Relaxed structures from a DFT study of gaseous MoBr2(CO)4; name: dibromotetracarbonylmolybdenum

They can include metastable forms and fragments. An ion may have rearranged or come apart. Learned potentials proposed many of the starting structures.

The neutral form of MoBr2(CO)4 (2 Br, 4 C, 1 Mo and 4 O atoms, triplet), relaxed in ωB97X-D3(BJ):
11
pbc="F F F"
Mo 0 0 0
Br -0.46 -0.238 2.44
Br 0.46 0.237 -2.441
C 0.342 -2.076 -0.137
O 0.525 -3.186 -0.21
C 2.043 0.312 0.418
O 3.135 0.48 0.643
C -2.043 -0.312 -0.418
O -3.135 -0.479 -0.642
C -0.342 2.076 0.137
O -0.524 3.186 0.21

The cation of MoBr2(CO)4 (2 Br, 4 C, 1 Mo and 4 O atoms, charge +1, doublet), relaxed in ωB97X-D3(BJ):
11
pbc="F F F"
Mo -0.001 0 0
Br -0.447 -0.217 2.341
Br 0.452 0.22 -2.34
C 0.273 -2.13 -0.148
O 0.4 -3.239 -0.229
C 2.072 0.378 0.435
O 3.146 0.59 0.662
C -2.074 -0.379 -0.435
O -3.149 -0.59 -0.663
C -0.273 2.129 0.148
O -0.399 3.238 0.23

The anion of MoBr2(CO)4 (2 Br, 4 C, 1 Mo and 4 O atoms, charge -1, doublet), relaxed in ωB97X-D3(BJ):
11
pbc="F F F"
Mo 0.311 0.076 0.134
Br 0.994 1.944 1.822
Br 2.623 -1.059 -0.275
C 0.035 -1.185 1.723
O -0.131 -1.889 2.603
C 0.743 1.372 -1.39
O 0.974 2.088 -2.246
C -0.443 -1.264 -1.146
O -0.91 -2.015 -1.877
C -1.557 0.778 0.293
O -2.639 1.152 0.36
